Relaxed point defects in Cu2GeO3 (Cc)

Each is one defect in a periodic cell, named by the atoms that it adds and removes. Nearby atoms may have rearranged, and its site needn't be the most stable one. Unless it was free, the lattice is the bulk crystal's, which may come from another functional.

Si in place of one Ge atom (Cu24Ge11O36Si), loosely relaxed in r2SCAN:
72
Lattice="-6.5816 -5.3235 -5.1159 -6.5816 5.3235 -5.1159 3.294 0 -10.2107" pbc="T T T"
Si -8.051 0.844 -17.956
O -7.943 0.404 -16.344
O -5.116 -0.853 -15.892
O -5.285 2.937 -15.587
Ge -8.915 -0.864 -15.467
Ge -3.421 -0.897 -15.408
Cu -6.543 1.321 -15.231
Cu -3.747 -4.002 -15.139
Cu -5.787 -2.109 -14.655
Cu -3.071 3.241 -14.644
O -8.747 -0.377 -13.724
O -3.277 -0.435 -13.655
O -5.937 0.856 -13.355
O -3.019 -4.48 -13.299
O -0.688 -3.073 -13.004
O -6.081 -2.937 -13.005
O -3.343 2.386 -13.002
Ge -9.741 0.894 -12.884
Ge -4.245 0.879 -12.858
Cu -7.361 -1.334 -12.66
Cu -4.647 3.929 -12.657
Cu -1.898 -1.458 -12.626
Cu -3.83 -3.259 -12.104
Cu -6.618 2.111 -12.118
Cu -1.13 2.088 -12.087
O -9.597 0.42 -11.134
O -4.11 0.423 -11.106
O 1.392 0.44 -11.091
O -6.763 -0.844 -10.795
O -1.285 -0.844 -10.788
O -4.035 4.485 -10.795
O -4.167 -2.401 -10.466
O -6.911 2.932 -10.46
O -1.425 2.957 -10.461
Ge -10.592 -0.85 -10.304
Ge -5.069 -0.897 -10.306
Ge 0.41 -0.875 -10.309
Cu -5.463 -3.939 -10.109
Cu -8.178 1.34 -10.099
Cu -2.699 1.385 -10.079
Cu -7.454 -2.084 -9.555
Cu -1.954 -2.08 -9.533
Cu -4.706 3.246 -9.538
O -4.926 -0.429 -8.557
O 0.545 -0.416 -8.553
O -10.484 -0.337 -8.56
O -4.854 -4.47 -8.24
O -7.581 0.834 -8.234
O -2.117 0.882 -8.205
O -7.747 -2.904 -7.899
O -2.24 -2.933 -7.895
O -4.986 2.39 -7.896
Ge -5.887 0.884 -7.747
Ge -0.419 0.894 -7.742
Cu -9.036 -1.319 -7.561
Cu -6.283 3.937 -7.551
Cu -3.521 -1.375 -7.517
Cu -5.535 -3.24 -6.986
Cu -8.257 2.099 -7.015
Cu -2.784 2.124 -6.954
O -5.752 0.424 -5.996
O -0.292 0.421 -5.994
O -5.698 4.486 -5.682
O -2.946 -0.903 -5.631
O -5.803 -2.394 -5.346
O -3.094 2.975 -5.31
Ge -1.245 -0.895 -5.182
Cu -4.344 1.381 -4.969
Cu -3.594 -2.162 -4.385
O -1.089 -0.404 -3.441
O -3.743 0.85 -3.114
Ge -2.052 0.908 -2.63
